Relaxed structures from a DFT study of C on Si's site next to Ge on Si's site in SiO2 (P3221)

They can include metastable forms, forms that only their symmetry keeps from distorting, and reference structures, such as a clean host or a free molecule. Many lattices were held, and may come from another functional. Learned potentials proposed many of the starting structures, and made any amorphous part.

A supercell with the defect (1 C, 1 Ge, 48 O and 22 Si atoms, charge +1, net moment 1 μB), relaxed in r2SCAN:
72
Lattice="0 -8.5203 -5.416 0 8.5203 -5.416 9.8384 0 -5.416" pbc="T T T"
O 8.124 0.631 -13.823
O 8.628 3.144 -13.274
O 6.21 -1.076 -13.246
Si 9.698 -4.252 -12.613
Si 7.198 0.042 -12.634
Si 9.657 4.195 -12.612
O 8.732 -3.114 -12.006
O 6.291 1.202 -11.98
O 8.9 5.311 -11.741
O 5.715 3.722 -11.554
O 3.213 -0.597 -11.481
O 8.163 -0.599 -11.502
Si 8.673 -1.983 -10.851
Si 6.287 2.37 -10.869
Si 3.765 -1.938 -10.789
Si 8.717 6.549 -10.721
O 7.769 2.563 -10.255
O 7.702 -6.012 -10.247
O 5.251 -1.685 -10.22
O 2.768 2.471 -10.213
O 7.702 -2.471 -9.662
O 0.304 1.797 -9.61
O 5.319 1.98 -9.638
O 7.648 6.093 -9.597
O 2.792 -2.328 -9.544
Si 6.227 -2.24 -9.058
Si 8.704 1.993 -9.06
Si 3.828 2.092 -9.065
Si 8.647 -6.497 -9.032
Si 6.172 6.34 -9.004
Si 1.34 -2.185 -8.906
O 3.334 0.592 -8.575
O 5.669 -3.648 -8.502
O 8.136 0.626 -8.424
O 5.559 4.977 -8.396
O 0.85 -3.576 -8.293
O 3.826 -5.444 -7.945
O 8.827 3.121 -7.912
O 6.297 -1.177 -7.843
O 3.777 3.137 -7.841
O 1.384 -1.113 -7.595
Si 4.758 -4.279 -7.335
Si 7.254 -0.027 -7.232
Si 4.713 4.291 -7.191
O 3.729 -3.15 -6.758
C 1.885 -0.286 -6.762
O 1.338 -7.362 -6.581
O 1.267 0.825 -6.587
O 6.302 1.105 -6.591
O 3.772 5.375 -6.451
O 0.859 3.384 -6.255
O 8.228 -0.658 -6.103
O 5.706 3.626 -6.105
O 0.772 -4.861 -6.014
O 2.924 -0.524 -6.043
Si 6.237 2.248 -5.452
Si 1.277 -6.261 -5.398
Ge 3.707 -2.066 -5.429
Si 1.331 2.099 -5.449
O 2.809 2.321 -4.892
O 0.318 -1.739 -4.816
O 5.253 -1.621 -4.828
O 0.282 6.909 -4.555
O 0.326 1.668 -4.279
O 5.262 1.717 -4.271
O 2.71 -2.597 -4.135
Si 3.79 1.919 -3.657
Si 1.222 -2.262 -3.575
O 0.651 -3.63 -2.97
O 3.217 0.567 -2.993
O 1.302 -1.134 -2.425
Si 2.267 0.005 -1.806

A supercell with the defect (1 C, 1 Ge, 48 O and 22 Si atoms, charge +1, net moment 1 μB), relaxed in HSE06:
72
Lattice="0 -8.5203 -5.416 0 8.5203 -5.416 9.8384 0 -5.416" pbc="T T T"
O 8.133 0.642 -13.812
O 6.218 -1.064 -13.26
O 8.645 3.15 -13.28
Si 9.701 -4.254 -12.611
Si 7.206 0.042 -12.636
Si 9.668 4.195 -12.608
O 8.732 -3.126 -11.998
O 6.303 1.193 -11.973
O 8.909 5.296 -11.727
O 5.711 3.707 -11.559
O 3.218 -0.617 -11.494
O 8.166 -0.613 -11.513
Si 8.666 -1.991 -10.853
Si 6.281 2.362 -10.869
Si 3.76 -1.948 -10.787
Si 8.712 6.539 -10.722
O 7.694 -6.009 -10.233
O 5.234 -1.685 -10.205
O 2.754 2.484 -10.199
O 7.751 2.565 -10.241
O 7.687 -2.47 -9.673
O 2.775 -2.327 -9.553
O 0.295 1.791 -9.623
O 5.305 1.967 -9.65
O 7.629 6.094 -9.614
Si 6.223 -2.233 -9.055
Si 8.7 2 -9.062
Si 3.823 2.103 -9.069
Si 8.65 -6.493 -9.031
Si 6.163 6.349 -9.007
Si 1.332 -2.181 -8.903
O 3.34 0.601 -8.563
O 5.676 -3.635 -8.486
O 8.145 0.638 -8.415
O 5.559 4.992 -8.386
O 0.855 -3.565 -8.275
O 3.831 -5.43 -7.959
O 6.305 -1.163 -7.852
O 8.837 3.13 -7.924
O 3.789 3.145 -7.848
O 1.39 -1.096 -7.609
Si 4.762 -4.277 -7.334
Si 7.265 -0.026 -7.233
Si 4.722 4.29 -7.19
C 1.888 -0.289 -6.763
O 3.742 -3.153 -6.748
O 1.356 -7.368 -6.572
O 1.281 0.82 -6.583
O 6.32 1.097 -6.578
O 3.781 5.357 -6.433
O 0.871 3.378 -6.263
O 8.237 -0.675 -6.117
O 5.72 3.616 -6.12
O 0.768 -4.874 -6.02
O 2.914 -0.546 -6.047
Si 1.329 2.095 -5.452
Si 6.24 2.246 -5.452
Si 1.277 -6.265 -5.398
Ge 3.698 -2.074 -5.429
O 2.798 2.316 -4.882
O 0.302 -1.745 -4.809
O 5.227 -1.623 -4.816
O 0.264 6.902 -4.542
O 0.31 1.671 -4.297
O 5.252 1.724 -4.284
O 2.693 -2.602 -4.156
Si 3.79 1.927 -3.658
Si 1.219 -2.257 -3.578
O 0.656 -3.615 -2.955
O 3.232 0.58 -2.981
O 1.315 -1.118 -2.446
Si 2.279 0.006 -1.809

A supercell with the defect (1 C, 1 Ge, 48 O and 22 Si atoms, charge +1, net moment 1 μB), relaxed in PBEsol:
72
Lattice="0 -8.5203 -5.416 0 8.5203 -5.416 9.8384 0 -5.416" pbc="T T T"
O 8.106 0.614 -13.84
O 8.611 3.134 -13.259
O 6.183 -1.09 -13.23
Si 9.696 -4.253 -12.608
Si 7.18 0.041 -12.633
Si 9.654 4.199 -12.619
O 8.719 -3.106 -12.015
O 6.265 1.213 -11.989
O 8.889 5.331 -11.764
O 3.213 -0.572 -11.46
O 8.155 -0.581 -11.488
O 5.709 3.746 -11.528
Si 6.284 2.377 -10.86
Si 8.676 -1.975 -10.849
Si 3.772 -1.93 -10.789
Si 8.722 6.561 -10.72
O 7.716 -5.995 -10.265
O 7.782 2.576 -10.266
O 5.272 -1.678 -10.235
O 2.782 2.451 -10.221
O 0.298 -1.598 -9.979
O 7.724 -2.48 -9.64
O 0.31 1.78 -9.595
O 5.335 1.971 -9.609
O 7.661 6.087 -9.584
O 2.813 -2.347 -9.533
Si 6.232 -2.248 -9.055
Si 8.706 1.987 -9.061
Si 8.642 -6.502 -9.032
Si 3.828 2.056 -9.043
Si 6.168 6.337 -9.01
Si 1.35 -2.187 -8.903
O 3.309 0.571 -8.576
O 5.669 -3.671 -8.516
O 8.13 0.606 -8.443
O 5.548 4.957 -8.426
O 0.853 -3.591 -8.302
O 3.81 -5.458 -7.917
O 8.817 3.106 -7.891
O 6.281 -1.194 -7.821
O 3.752 3.123 -7.823
O 1.388 -1.12 -7.586
Si 4.752 -4.277 -7.329
Si 7.243 -0.025 -7.231
Si 4.702 4.293 -7.199
O 3.712 -3.135 -6.777
C 1.902 -0.27 -6.775
O 1.317 -7.355 -6.598
O 1.269 0.84 -6.603
O 6.281 1.119 -6.608
O 3.755 5.393 -6.475
O 0.866 3.41 -6.244
O 8.228 -0.628 -6.085
O 5.703 3.648 -6.096
O 0.779 -4.845 -5.993
O 2.944 -0.495 -6.047
Si 6.237 2.258 -5.454
Si 1.272 -6.266 -5.395
Ge 3.714 -2.053 -5.44
Si 1.34 2.108 -5.45
O 5.268 -1.605 -4.85
O 2.828 2.341 -4.899
O 0.336 -1.722 -4.832
O 0.341 1.658 -4.27
O 5.279 1.715 -4.253
O 2.731 -2.598 -4.135
Si 3.794 1.917 -3.651
Si 1.23 -2.268 -3.583
O 0.652 -3.653 -3
O 3.213 0.547 -3.01
O 1.291 -1.154 -2.406
Si 2.261 0.002 -1.806

A supercell with the defect (1 C, 1 Ge, 48 O and 22 Si atoms, charge +1, net moment 1 μB), relaxed in RPBE:
72
Lattice="0 -8.5203 -5.416 0 8.5203 -5.416 9.8384 0 -5.416" pbc="T T T"
O 8.126 0.588 -13.844
O 8.611 3.117 -13.253
O 6.18 -1.1 -13.217
Si 9.68 -4.251 -12.609
Si 7.183 0.04 -12.629
Si 9.643 4.201 -12.616
O 8.697 -3.096 -12.022
O 6.26 1.225 -12.006
O 8.846 5.353 -11.806
O 3.218 -0.557 -11.452
O 8.15 -0.566 -11.46
O 5.721 3.768 -11.515
Si 6.299 2.385 -10.864
Si 8.673 -1.974 -10.838
Si 3.772 -1.931 -10.792
Si 8.713 6.567 -10.731
O 7.736 -6.009 -10.278
O 7.808 2.582 -10.28
O 5.282 -1.68 -10.247
O 2.809 2.481 -10.245
O 7.732 -2.497 -9.62
O 0.341 1.772 -9.587
O 5.363 1.968 -9.601
O 7.678 6.071 -9.572
O 2.819 -2.357 -9.527
Si 6.228 -2.26 -9.052
Si 8.708 1.98 -9.055
Si 3.842 2.061 -9.057
Si 8.66 -6.519 -9.035
Si 6.176 6.329 -9.007
Si 1.342 -2.192 -8.916
O 3.34 0.552 -8.608
O 5.659 -3.693 -8.527
O 8.121 0.589 -8.455
O 5.55 4.94 -8.435
O 0.835 -3.604 -8.325
O 3.801 -5.482 -7.889
O 8.79 3.097 -7.873
O 6.257 -1.205 -7.81
O 3.748 3.103 -7.81
O 1.352 -1.106 -7.593
Si 4.746 -4.285 -7.322
Si 7.223 -0.023 -7.233
Si 4.699 4.288 -7.196
O 3.692 -3.141 -6.78
C 1.881 -0.254 -6.783
O 1.315 -7.339 -6.614
O 1.255 0.87 -6.617
O 6.251 1.131 -6.627
O 3.735 5.392 -6.486
O 0.851 3.451 -6.195
O 8.209 -0.602 -6.067
O 2.937 -0.475 -6.061
O 5.711 3.669 -6.079
O 0.776 -4.825 -5.988
Si 6.241 2.262 -5.454
Si 1.288 -6.251 -5.4
Ge 3.718 -2.048 -5.438
Si 1.341 2.129 -5.434
O 5.288 -1.592 -4.856
O 2.841 2.363 -4.899
O 0.34 -1.725 -4.826
O 0.311 6.925 -4.598
O 0.36 1.651 -4.242
O 5.293 1.708 -4.241
O 2.746 -2.598 -4.112
Si 1.232 -2.277 -3.571
Si 3.799 1.907 -3.646
O 0.666 -3.678 -3.003
O 3.211 0.52 -3.03
O 1.272 -1.165 -2.383
Si 2.256 0.001 -1.807
